Relaxed surfaces of NiZn2Cu2 (I4/mmm)

Miller indices refer to the conventional cell with roughly a = 2.7 Å, c = 16.9 Å. A slab's termination, or an adsorbate's site, needn't be the most stable one. Unless it was free, the lattice is the bulk crystal's, which may come from another functional.

A (105) slab (12 Cu, 6 Ni and 12 Zn atoms), relaxed in r2SCAN:
30
Lattice="2.6343 0 0 -1.3172 10.8118 0 0 0 24.6523" pbc="T T F"
Zn 0 8.1 6.919
Zn 0 3.911 7.023
Cu 1.317 1.662 7.165
Ni 1.317 6.014 7.222
Cu 1.317 10.301 7.174
Cu 1.317 0.077 9.21
Zn 0 2.31 9.232
Ni 1.317 4.403 9.165
Zn 0 6.549 9.193
Cu 1.317 8.726 9.179
Zn 0 4.906 11.235
Zn 0 0.674 11.323
Ni 1.317 2.788 11.279
Cu 1.317 7.114 11.3
Cu 0 9.269 11.264
Zn 0 3.298 13.329
Ni 1.317 1.184 13.374
Cu 1.317 5.515 13.389
Cu 0 7.67 13.352
Zn 1.317 9.878 13.417
Zn 0 1.663 15.42
Cu 1.317 3.895 15.442
Cu 0 6.058 15.474
Zn 1.317 8.235 15.459
Ni 0 10.381 15.487
Ni 0 8.77 17.43
Cu 1.317 2.31 17.488
Cu 0 4.483 17.479
Zn 0 0.061 17.629
Zn 1.317 6.684 17.734

A (001) slab (4 Cu, 2 Ni and 4 Zn atoms), relaxed in r2SCAN with the first 4 atoms held:
10
Lattice="2.6343 0 0 0 2.6343 0 0 0 29.5119" pbc="T T F"
Cu 1.317 1.317 12.168
Cu 0 0 13.867
Zn 1.317 1.317 15.644
Ni 0 0 17.305
Zn 0 0 7.111
Ni 1.317 1.317 8.712
Zn 0 0 10.389
Zn 1.317 1.317 18.972
Cu 0 0 20.774
Cu 1.317 1.317 22.4

A (103) slab (12 Cu, 6 Ni and 12 Zn atoms), relaxed in r2SCAN:
30
Lattice="2.6343 0 0 -1.3172 9.4412 0 0 0 28.0101" pbc="T T F"
Cu -0.001 2.965 7.291
Zn 1.316 0.828 7.351
Ni 1.316 8.358 8.137
Zn -0.002 6.285 8.341
Cu 1.316 4.183 8.977
Cu -0.001 2.042 9.541
Zn -0.001 9.341 9.938
Ni 1.316 7.208 10.351
Zn -0.001 5.195 10.902
Cu 1.316 3.042 11.406
Cu -0.001 0.926 11.895
Zn -0.001 8.168 12.254
Ni 1.316 6.125 12.795
Zn -0.001 4.084 13.334
Cu 1.317 1.927 13.793
Cu 1.318 9.238 14.217
Zn 0.001 7.08 14.677
Ni 1.318 5.039 15.215
Zn 0.001 2.997 15.757
Cu 1.318 0.797 16.115
Cu 1.318 8.122 16.604
Zn 0.001 5.969 17.108
Ni 1.319 3.957 17.659
Zn 0.001 1.824 18.072
Cu 0.001 9.122 18.469
Cu 1.318 6.982 19.033
Zn 0.002 4.88 19.669
Ni 1.318 2.807 19.873
Zn 0.001 0.895 20.659
Cu 0.001 8.2 20.72

A (107) slab (12 Cu, 6 Ni and 12 Zn atoms), relaxed in r2SCAN with the first 12 atoms held:
30
Lattice="2.6343 0 0 -1.3172 12.591 0 0 0 24.4996" pbc="T T F"
Cu 0 11.267 10.254
Zn 0 0.85 10.658
Ni 1.317 2.946 10.977
Zn 0 5.041 11.296
Cu 1.317 7.216 11.7
Cu 0 9.338 12.048
Zn 1.317 11.512 12.452
Ni 1.317 1.016 12.771
Zn 0 3.112 13.09
Cu 1.317 5.286 13.494
Cu 0 7.408 13.842
Zn 1.317 9.583 14.246
Zn 0 5.143 7.146
Zn 0 9.134 7.503
Ni 1.317 7.104 7.575
Cu 1.317 11.149 8.162
Cu 1.317 0.636 8.513
Zn 0 2.794 8.766
Ni 1.317 4.842 9.178
Zn 0 6.989 9.578
Cu 1.317 9.144 9.855
Ni 0 11.689 14.593
Zn 0 1.176 14.861
Cu 1.317 3.42 15.232
Cu 0 5.55 15.669
Zn 1.317 7.675 16.203
Ni 0 9.773 16.264
Zn 1.317 11.799 16.793
Cu 1.317 1.405 17.006
Cu 0 3.496 17.249
